Relaxed structures from a DFT study of a vacancy of Al next to a vacancy of O in Al2O3 (C2/m); on the Al site with 4 O at a mean 1.77 Å and the O site with 3 Al at a mean 1.83 Å

They can include metastable forms, forms that only their symmetry keeps from distorting, and reference structures, such as a clean host or a free molecule. Many lattices were held, and may come from another functional. Learned potentials proposed many of the starting structures, and made any amorphous part.

A supercell with the defect (75 Al and 113 O atoms, net moment 1 μB), relaxed in HSE06:
188
Lattice="1.3533 11.64 -5.4554 -10.4556 5.82 -5.4297 3.1978 7.275 10.8979" pbc="T T T"
Al -8.435 17.465 -9.274
O -8.083 11.65 -7.558
O -8.067 14.563 -7.565
O -8.044 17.485 -7.566
Al -5.219 13.085 -7.056
Al -5.221 15.998 -7.054
O -4.274 11.626 -6.769
O -4.278 14.545 -6.753
Al -2.451 14.494 -6.515
Al -8.343 10.185 -6.427
Al -8.347 13.106 -6.429
Al -8.348 16.033 -6.431
O -6.517 10.183 -5.792
O -0.619 11.616 -5.83
O -6.515 13.096 -5.815
O -6.517 16.003 -5.812
O -6.511 18.908 -5.803
O -8.508 8.737 -5.054
O -8.511 11.644 -5.073
O -2.585 13.106 -5.079
O -8.51 14.548 -5.066
O -2.599 10.185 -5.049
O -2.527 16.057 -5.011
Al -0.762 10.179 -4.463
Al -6.653 5.799 -4.44
Al -6.663 8.719 -4.435
Al -6.67 11.638 -4.436
Al -0.759 13.058 -4.43
Al -6.663 14.558 -4.443
Al -6.664 17.471 -4.441
Al -6.678 20.372 -4.443
O -4.81 8.705 -4.104
O 1.08 10.19 -4.134
O -4.82 11.644 -4.138
O 1.076 13.1 -4.149
O -4.807 14.563 -4.137
O -4.806 17.464 -4.13
Al -3.881 7.245 -3.805
Al -3.904 10.183 -3.828
Al -3.896 13.1 -3.829
Al -3.883 16.011 -3.812
O -6.957 4.347 -3.304
O -6.957 7.258 -3.302
O -1.063 8.726 -3.34
O -6.94 10.174 -3.306
O -1.069 11.639 -3.313
O -6.941 13.104 -3.317
O -1.03 14.586 -3.342
O -6.953 16.012 -3.31
O -6.955 18.909 -3.296
O -6.979 21.818 -3.31
O -3.477 4.361 -2.093
O -3.474 7.263 -2.083
O -3.495 10.204 -2.127
O -3.48 13.101 -2.133
O -3.43 16.019 -2.128
O -3.432 18.908 -2.127
Al -0.627 8.777 -1.658
Al -0.658 5.827 -1.606
Al -6.581 7.27 -1.591
Al -6.569 10.19 -1.593
Al -0.665 11.705 -1.601
Al -6.557 13.101 -1.602
Al -0.653 14.699 -1.592
Al -6.545 16.016 -1.599
Al -6.541 18.902 -1.592
Al -6.564 21.812 -1.614
O 0.242 4.36 -1.29
O -5.634 5.814 -1.289
O 0.241 7.296 -1.299
O -5.629 8.721 -1.304
O 0.269 10.234 -1.332
O -5.625 11.642 -1.317
O 0.253 13.171 -1.345
O -5.613 14.556 -1.328
O 0.326 16.091 -1.264
O -5.589 17.459 -1.312
O -5.62 20.366 -1.314
Al -3.814 5.814 -0.95
Al -3.81 8.774 -1.015
Al -3.792 11.668 -0.981
Al 2.09 13.131 -0.985
Al -3.774 14.563 -0.981
Al -3.691 17.462 -0.972
Al -3.77 20.37 -0.988
O -1.954 2.856 -0.437
O -1.95 8.786 -0.433
O -7.848 10.166 -0.353
O -1.96 11.655 -0.357
O -7.844 13.114 -0.363
O -1.976 14.544 -0.374
O -1.928 5.824 -0.245
O -1.946 17.461 -0.211
Al 0 17.46 -0.002
O -3.882 7.241 0.444
O -3.941 10.177 0.384
O 1.952 11.649 0.362
O -3.952 13.089 0.379
O 1.972 14.544 0.369
O -3.962 15.991 0.375
O -3.961 18.936 0.374
O -3.943 21.833 0.373
Al -2.047 4.177 0.808
Al -2.043 7.477 0.816
Al -2.113 10.253 1.025
Al -8.119 11.637 1.005
Al -2.098 13.141 0.998
Al -2.155 16.037 1.055
Al -2.156 18.888 1.05
O -0.336 16.081 1.243
O -0.34 18.838 1.238
O -0.319 4.383 1.341
O -0.313 7.277 1.337
O -6.171 8.724 1.329
O -0.271 10.214 1.306
O -6.208 11.642 1.326
O -0.261 13.162 1.326
O -6.181 14.551 1.335
O -6.181 17.463 1.342
O -6.18 20.375 1.336
Al 0.657 2.914 1.618
Al 0.656 5.83 1.599
Al -5.241 7.283 1.644
Al 0.656 8.756 1.611
Al -5.268 10.198 1.618
Al 0.654 11.694 1.608
Al -5.26 13.087 1.619
Al 0.648 14.691 1.59
Al -5.244 16.004 1.621
Al -5.241 18.915 1.621
Al -5.233 21.83 1.613
O -2.374 8.71 2.116
O -2.409 11.668 2.146
O -2.447 14.558 2.157
O -2.566 17.463 2.216
O -2.448 20.372 2.151
O 1.201 5.82 3.231
O 1.088 2.915 3.304
O 1.086 8.73 3.295
O -4.841 10.188 3.318
O 1.046 11.628 3.317
O -4.846 13.086 3.33
O 1.032 14.553 3.317
O -4.884 16 3.344
O 1.041 20.322 3.297
O 1.149 17.439 3.411
Al -1.999 8.595 3.861
Al -2.008 11.597 3.855
Al -2.015 14.533 3.85
Al -2.027 17.45 3.857
O -1.098 10.122 4.119
O -6.993 11.63 4.149
O -6.988 14.524 4.149
O -1.081 16.003 4.141
O -1.027 7.194 4.19
O -1.093 13.073 4.154
Al 0.797 4.396 4.405
Al 0.799 7.249 4.397
Al 0.752 13.077 4.434
Al 0.745 10.157 4.456
Al -5.143 11.63 4.466
Al -5.144 14.534 4.469
Al 0.732 15.943 4.495
Al 0.734 18.933 4.489
O -3.323 8.743 5.08
O 2.602 10.197 5.062
O -3.303 11.635 5.1
O 2.596 13.096 5.076
O -3.311 14.551 5.098
O 2.581 16.012 5.058
O 0.589 5.822 5.657
O 0.625 8.732 5.809
O 0.606 11.633 5.819
O -5.294 13.094 5.837
O 0.606 14.539 5.836
Al 2.433 8.716 6.417
Al -3.44 10.156 6.442
Al 2.439 11.63 6.422
Al 2.444 14.533 6.437
O -1.599 10.119 6.8
O -1.608 13.061 6.807
Al -0.698 8.577 7.022
Al -0.679 11.585 7.074
O 2.117 7.276 7.571
O 2.136 10.183 7.558
O 2.124 13.09 7.592
Al 2.577 10.158 9.233
Al 2.529 7.256 9.268
